Relaxed structures: Imm2 Cu2GeTe3(010) on Fm-3m TaN(100)

3 cells of Cu2GeTe3(010) on 8 of TaN(100), with [100] along [001]; the film is strained by +2.5% and −0.6% in the plane and −0.5% along its normal. The learned potential PET-MAD placed the film on the substrate, for up to three pairs of terminations. DFT then relaxed up to 6 Å on each side of the interface, with the rest of the substrate held and the rest of the film rigid, and the same atoms of each slab alone.

The interface (12 Cu, 6 Ge, 48 N, 48 Ta and 18 Te atoms), relaxed in r2SCAN+rVV10:
132
Lattice="3.1032 3.1032 0 -12.4126 12.4126 0 0 0 38.4" pbc="T T F"
N -0.277 3.003 6.852
N 2.826 3.003 6.852
N -3.381 6.106 6.852
N -0.277 6.106 6.852
N -6.484 9.209 6.852
N -3.381 9.209 6.852
N -9.587 12.312 6.852
N -6.484 12.312 6.852
Ta 1.272 1.448 7.213
Ta -1.831 4.551 7.213
Ta 1.272 4.551 7.213
Ta -4.934 7.654 7.213
Ta -1.831 7.654 7.213
Ta -8.037 10.757 7.213
Ta -4.934 10.757 7.213
Ta -8.037 13.86 7.213
Ta -0.238 3.025 9.139
Ta 2.865 3.025 9.139
Ta -3.341 6.128 9.139
Ta -0.238 6.128 9.139
Ta -6.444 9.231 9.139
Ta -3.341 9.231 9.139
Ta -9.547 12.334 9.139
Ta -6.444 12.334 9.139
N 1.314 1.476 9.39
N -1.789 4.58 9.39
N 1.314 4.579 9.39
N -4.892 7.683 9.39
N -1.789 7.683 9.39
N -7.995 10.786 9.39
N -4.892 10.786 9.39
N -7.995 13.889 9.39
N -0.301 3.011 11.393
N 2.802 3.011 11.393
N -3.404 6.114 11.393
N -0.301 6.114 11.393
N -6.507 9.217 11.393
N -3.404 9.217 11.393
N -9.61 12.32 11.393
N -6.507 12.32 11.393
Ta 1.259 1.462 11.605
Ta -1.844 4.565 11.605
Ta 1.259 4.565 11.605
Ta -4.947 7.668 11.605
Ta -1.844 7.668 11.605
Ta -8.05 10.771 11.605
Ta -4.947 10.771 11.605
Ta -8.05 13.874 11.605
Ta -0.26 3.118 13.59
Ta 3.042 3.108 13.586
Ta -0.042 6.16 13.59
Ta -3.298 6.34 13.621
Ta -6.515 9.403 13.599
Ta -9.628 12.418 13.608
Ta -6.291 12.421 13.581
N -5.032 7.754 13.727
Ta -3.283 9.134 13.659
N 1.375 1.672 13.809
N 1.416 4.56 13.84
N -1.734 4.765 13.807
N -1.573 7.742 13.78
N -4.789 10.793 13.793
N -7.952 13.845 13.797
N -7.973 10.995 13.852
N -3.154 3.164 15.841
N 2.969 3.179 15.818
N -3.378 6.226 15.836
N -6.515 9.259 15.81
N -9.627 12.246 15.843
N -0.236 3.054 15.87
Ta -4.808 7.903 15.898
N -3.106 9.302 15.861
N -6.354 12.4 15.863
Ta 1.47 1.56 16.009
Ta -1.701 4.791 16.038
Ta -1.713 7.647 15.991
Ta -4.833 10.685 15.999
Ta -8.118 13.857 15.989
Ta 1.307 4.585 16.073
Ta -7.939 10.903 16.066
Ta -0.163 3.032 17.975
Ta -3.128 6.153 18.04
N -4.804 7.77 18.02
Ta -3.367 9.408 18.043
Ta -6.45 9.456 18.044
Ta -6.367 12.4 17.964
Ta -9.47 12.459 18.032
Ta 2.8 3.066 18.058
Ta -0.248 6.11 18.064
N -1.709 7.841 18.149
N -7.886 13.972 18.137
N 1.286 1.448 18.217
N -1.742 4.46 18.18
N -4.827 10.945 18.229
N 1.323 4.626 18.366
N -7.99 10.925 18.396
Te -2.02 5.712 20.772
Te -5.905 8.812 20.763
Te -9.25 14.531 20.786
Cu -3.476 9.497 20.875
Cu -2.703 3.267 21.007
Cu -9.912 12.143 21.089
Ge -6.36 11.028 22.66
Te -1.298 2.232 22.847
Ge 1.53 2.676 22.9
Te -9.059 10.77 22.99
Te -5.54 6.091 23.199
Ge -2.858 6.58 23.169
Cu -2.235 3.143 25.044
Te -5.743 9.935 25.042
Cu -10.307 11.685 25.067
Te -9.703 14.181 25.094
Te -1.587 5.589 25.193
Cu -6.399 7.47 25.181
Te -1.013 2.104 27.043
Te -5.151 6.242 27.043
Te -9.288 10.379 27.043
Cu 1.469 2.725 27.127
Cu -2.669 6.862 27.127
Cu -6.806 11 27.127
Ge -2.026 3.119 29.227
Te -1.601 5.797 29.197
Ge -6.163 7.256 29.227
Te -5.739 9.935 29.197
Ge -10.301 11.394 29.227
Te -9.876 14.072 29.197
Cu 1.164 3.029 30.78
Cu -2.974 7.166 30.78
Cu -7.111 11.304 30.78
Te -1.126 2.216 31.457
Te -5.263 6.353 31.457
Te -9.401 10.491 31.457

The strained slab of Imm2 Cu2GeTe3(010) alone (12 Cu, 6 Ge and 18 Te atoms), relaxed in r2SCAN+rVV10:
36
Lattice="3.1032 3.1032 0 -12.4126 12.4126 0 0 0 24" pbc="T T F"
Te -1.867 5.714 6.638
Te -6.004 9.852 6.638
Te -10.141 13.99 6.638
Cu -2.681 3.425 7.27
Cu -6.818 7.562 7.269
Cu -10.955 11.7 7.269
Te -1.342 2.087 8.886
Ge 1.363 2.486 8.868
Te -5.48 6.225 8.886
Ge -2.775 6.623 8.868
Te -9.617 10.362 8.886
Ge -6.913 10.761 8.868
Cu -2.382 3.128 10.977
Cu -6.52 7.266 10.977
Cu -10.657 11.403 10.977
Te -1.758 5.607 11.055
Te -5.895 9.744 11.055
Te -10.033 13.882 11.055
Te -1.242 1.989 12.965
Cu 1.24 2.609 13.049
Te -5.38 6.126 12.965
Cu -2.898 6.747 13.049
Te -9.517 10.264 12.965
Cu -7.035 10.884 13.049
Ge -2.255 3.003 15.149
Te -1.83 5.681 15.119
Ge -6.392 7.14 15.149
Te -5.968 9.819 15.119
Ge -10.53 11.278 15.149
Te -10.105 13.956 15.119
Cu 0.935 2.913 16.703
Cu -3.203 7.051 16.703
Cu -7.34 11.188 16.703
Te -1.355 2.1 17.379
Te -5.493 6.237 17.379
Te -9.63 10.375 17.379
